Relaxed surfaces of BN (F-43m)

Miller indices refer to the conventional cell with roughly a = 3.6 Å. A slab's termination, or an adsorbate's site, needn't be the most stable one. Unless it was free, the lattice is the bulk crystal's, which may come from another functional.

A (110) slab (12 B and 12 N atoms), relaxed in r2SCAN+rVV10:
24
Lattice="2.5317 0 0 0 3.5803 0 0 0 27.1042" pbc="T T F"
N 1.266 0.836 6.517
B 0 0.171 6.732
B 1.266 1.788 7.748
N 0 2.661 7.774
N 1.266 0.887 9.082
B 0 3.575 9.094
B 1.266 1.777 10.355
N 0 2.673 10.357
N 1.266 0.884 11.637
B 0 3.569 11.637
B 1.266 1.778 12.913
N 0 2.674 12.913
N 1.266 0.884 14.191
B 0 3.568 14.191
B 1.266 1.779 15.468
N 0 2.674 15.468
N 1.266 0.883 16.747
B 0 3.567 16.749
B 1.266 1.785 18.01
N 0 2.678 18.023
N 1.266 0.87 19.33
B 0 3.578 19.357
B 1.266 1.961 20.372
N 0 2.626 20.587

A (110) slab (16 B and 16 N atoms), relaxed in r2SCAN+rVV10 with the first 8 atoms held:
32
Lattice="2.5317 0 0 0 3.5803 0 0 0 32.1676" pbc="T T F"
B 0 0 14.185
N 1.266 0.895 14.185
B 1.266 1.79 15.451
N 0 2.685 15.451
B 0 0 16.717
N 1.266 0.895 16.717
B 1.266 1.79 17.983
N 0 2.685 17.983
N 1.266 0.848 6.509
B 0 0.183 6.724
B 1.266 1.8 7.74
N 0 2.672 7.766
B 0 0.006 9.086
N 1.266 0.899 9.074
B 1.266 1.788 10.347
N 0 2.684 10.349
B 0 0 11.629
N 1.266 0.896 11.628
B 1.266 1.79 12.905
N 0 2.686 12.905
N 1.266 0.896 19.263
B 0 3.58 19.263
B 1.266 1.79 20.539
N 0 2.686 20.539
N 1.266 0.894 21.819
B 0 3.579 21.821
B 1.266 1.796 23.082
N 0 2.689 23.094
B 0 0.01 24.428
N 1.266 0.882 24.401
B 1.266 1.973 25.443
N 0 2.638 25.658
